Relaxed structures from a DFT study of the step Si-H* + HfBr4 → Si-HfBr3* + HBr on Si(100)-(2×1), with one H on each dimer atom

They can include metastable forms, forms that only their symmetry keeps from distorting, and reference structures, such as a clean host or a free molecule. Many lattices were held, and may come from another functional. Learned potentials proposed many of the starting structures, and made any amorphous part.

A slab (3 Br, 23 H, 1 Hf and 56 Si atoms), relaxed in r2SCAN+rVV10 with the first 32 atoms held:
83
Lattice="10.8715 0 0 0 10.8715 0 0 0 23" pbc="T T F"
H 0.806 0.806 4.756
H 6.239 0.804 4.75
H 1.912 1.912 4.756
H 7.35 1.914 4.75
H 3.524 3.524 4.756
H 8.957 3.522 4.75
H 4.63 4.63 4.756
H 10.068 4.632 4.75
H 0.804 6.239 4.75
H 6.242 6.242 4.756
H 7.348 7.348 4.756
H 1.914 7.35 4.75
H 3.522 8.957 4.75
H 8.959 8.959 4.756
H 4.632 10.068 4.75
H 10.066 10.066 4.756
Si 0 0 5.678
Si 5.436 0 5.678
Si 2.718 2.718 5.678
Si 8.154 2.718 5.678
Si 0 5.436 5.678
Si 5.436 5.436 5.678
Si 2.718 8.154 5.678
Si 8.154 8.154 5.678
Si 4.077 1.359 7.037
Si 9.513 1.359 7.037
Si 1.359 4.077 7.037
Si 6.795 4.077 7.037
Si 4.077 6.795 7.037
Si 9.513 6.795 7.037
Si 1.359 9.513 7.037
Si 6.795 9.513 7.037
Si 8.132 0.024 8.395
Si 5.461 2.693 8.392
Si 10.848 2.74 8.391
Si 8.177 5.412 8.393
Si 2.694 5.461 8.392
Si 0.019 8.134 8.393
Si 5.413 8.177 8.392
Si 2.745 10.847 8.391
Si 1.362 1.359 9.659
Si 4.079 4.077 9.658
Si 6.794 6.795 9.664
Si 9.511 9.514 9.672
Si 6.798 1.36 9.836
Si 9.509 4.071 9.833
Si 1.355 6.799 9.83
Si 4.082 9.514 9.834
Si 0.008 0.001 10.98
Si 2.717 2.722 10.966
Si 5.439 5.43 10.974
Si 8.145 8.158 10.983
Si 5.441 0.004 11.24
Si 8.153 2.715 11.245
Si 10.864 5.437 11.224
Si 2.717 8.158 11.228
Si 9.602 1.275 12.473
Si 3.996 1.444 12.459
Si 1.433 4.005 12.455
Si 6.714 4.154 12.482
Si 4.151 6.717 12.451
Si 9.42 6.865 12.464
Si 6.872 9.435 12.49
Si 1.29 9.597 12.477
Si 2.22 0.519 13.691
Si 0.515 2.223 13.685
Si 4.907 3.236 13.681
Si 3.213 4.94 13.673
Si 7.636 5.946 13.7
Si 5.925 7.642 13.687
Si 10.364 8.65 13.668
Si 8.659 10.377 13.732
H 2.633 0.146 15.074
H 0.131 2.626 15.07
H 5.246 2.863 15.083
H 2.834 5.321 15.066
H 8.02 5.574 15.094
H 5.504 8.006 15.07
H 10.742 8.232 15.053
Hf 8.67 10.757 16.355
Br 7.545 2.015 16.771
Br 0.141 10.859 17.076
Br 7.491 8.836 17.302

A slab (3 Br, 23 H, 1 Hf and 56 Si atoms), relaxed in rev-vdW-DF2 with the first 32 atoms held:
83
Lattice="10.8715 0 0 0 10.8715 0 0 0 23" pbc="T T F"
H 0.806 0.806 4.756
H 6.239 0.804 4.75
H 1.912 1.912 4.756
H 7.35 1.914 4.75
H 3.524 3.524 4.756
H 8.957 3.522 4.75
H 4.63 4.63 4.756
H 10.068 4.632 4.75
H 0.804 6.239 4.75
H 6.242 6.242 4.756
H 7.348 7.348 4.756
H 1.914 7.35 4.75
H 3.522 8.957 4.75
H 8.959 8.959 4.756
H 4.632 10.068 4.75
H 10.066 10.066 4.756
Si 0 0 5.678
Si 5.436 0 5.678
Si 2.718 2.718 5.678
Si 8.154 2.718 5.678
Si 0 5.436 5.678
Si 5.436 5.436 5.678
Si 2.718 8.154 5.678
Si 8.154 8.154 5.678
Si 4.077 1.359 7.037
Si 9.513 1.359 7.037
Si 1.359 4.077 7.037
Si 6.795 4.077 7.037
Si 4.077 6.795 7.037
Si 9.513 6.795 7.037
Si 1.359 9.513 7.037
Si 6.795 9.513 7.037
Si 8.132 0.023 8.406
Si 5.462 2.692 8.402
Si 10.847 2.74 8.402
Si 8.177 5.412 8.404
Si 2.694 5.461 8.402
Si 0.019 8.134 8.404
Si 5.413 8.177 8.403
Si 2.746 10.848 8.403
Si 1.361 1.359 9.681
Si 4.08 4.077 9.678
Si 6.794 6.796 9.687
Si 9.511 9.514 9.695
Si 1.355 6.799 9.848
Si 6.798 1.36 9.855
Si 9.508 4.07 9.852
Si 4.083 9.515 9.853
Si 0.009 0 11.012
Si 2.716 2.724 10.998
Si 5.44 5.429 11.006
Si 8.145 8.159 11.018
Si 10.863 5.437 11.249
Si 5.443 0.004 11.269
Si 8.152 2.714 11.274
Si 2.717 8.158 11.252
Si 9.599 1.274 12.515
Si 3.998 1.443 12.497
Si 1.429 4.008 12.492
Si 6.715 4.151 12.523
Si 4.149 6.719 12.488
Si 9.422 6.861 12.503
Si 6.871 9.439 12.534
Si 1.292 9.594 12.516
Si 2.224 0.516 13.74
Si 0.512 2.226 13.734
Si 4.906 3.235 13.731
Si 3.207 4.946 13.723
Si 5.92 7.644 13.737
Si 10.368 8.644 13.717
Si 7.638 5.943 13.752
Si 8.656 10.38 13.793
H 2.646 0.135 15.132
H 0.124 2.639 15.129
H 5.25 2.853 15.142
H 2.82 5.335 15.125
H 5.488 8.013 15.129
H 10.758 8.214 15.108
H 8.029 5.563 15.156
Hf 8.665 10.764 16.42
Br 7.547 2.042 16.81
Br 0.155 10.848 17.111
Br 7.468 8.829 17.343

A slab (3 Br, 23 H, 1 Hf and 56 Si atoms), relaxed in PBEsol with the first 32 atoms held:
83
Lattice="10.8715 0 0 0 10.8715 0 0 0 23" pbc="T T F"
H 0.806 0.806 4.756
H 6.239 0.804 4.75
H 1.912 1.912 4.756
H 7.35 1.914 4.75
H 3.524 3.524 4.756
H 8.957 3.522 4.75
H 4.63 4.63 4.756
H 10.068 4.632 4.75
H 0.804 6.239 4.75
H 6.242 6.242 4.756
H 7.348 7.348 4.756
H 1.914 7.35 4.75
H 3.522 8.957 4.75
H 8.959 8.959 4.756
H 4.632 10.068 4.75
H 10.066 10.066 4.756
Si 0 0 5.678
Si 5.436 0 5.678
Si 2.718 2.718 5.678
Si 8.154 2.718 5.678
Si 0 5.436 5.678
Si 5.436 5.436 5.678
Si 2.718 8.154 5.678
Si 8.154 8.154 5.678
Si 4.077 1.359 7.037
Si 9.513 1.359 7.037
Si 1.359 4.077 7.037
Si 6.795 4.077 7.037
Si 4.077 6.795 7.037
Si 9.513 6.795 7.037
Si 1.359 9.513 7.037
Si 6.795 9.513 7.037
Si 8.13 0.026 8.393
Si 5.462 2.692 8.39
Si 10.846 2.742 8.39
Si 8.179 5.411 8.392
Si 2.692 5.463 8.391
Si 0.021 8.133 8.392
Si 5.411 8.179 8.391
Si 2.747 10.846 8.391
Si 1.362 1.36 9.657
Si 4.078 4.078 9.655
Si 6.794 6.796 9.661
Si 9.511 9.515 9.668
Si 6.797 1.361 9.835
Si 9.51 4.072 9.833
Si 1.356 6.8 9.83
Si 4.081 9.514 9.835
Si 0.006 0.001 10.977
Si 2.717 2.723 10.968
Si 5.438 5.432 10.972
Si 8.146 8.159 10.981
Si 5.441 0.004 11.236
Si 8.153 2.716 11.24
Si 10.866 5.438 11.223
Si 2.715 8.158 11.228
Si 9.598 1.276 12.468
Si 3.997 1.442 12.458
Si 1.433 4.006 12.455
Si 6.715 4.155 12.472
Si 4.151 6.718 12.451
Si 9.423 6.867 12.46
Si 6.872 9.437 12.484
Si 1.287 9.598 12.472
Si 2.214 0.522 13.683
Si 0.515 2.218 13.677
Si 4.912 3.237 13.673
Si 3.22 4.935 13.669
Si 7.635 5.949 13.685
Si 5.932 7.641 13.678
Si 10.354 8.663 13.662
Si 8.653 10.383 13.731
H 2.612 0.148 15.086
H 0.133 2.611 15.081
H 5.272 2.861 15.086
H 2.842 5.314 15.077
H 8.016 5.575 15.094
H 5.53 8.004 15.084
H 10.734 8.251 15.063
Hf 8.673 10.738 16.353
Br 7.52 1.968 16.796
Br 0.137 10.857 17.064
Br 7.505 8.811 17.282
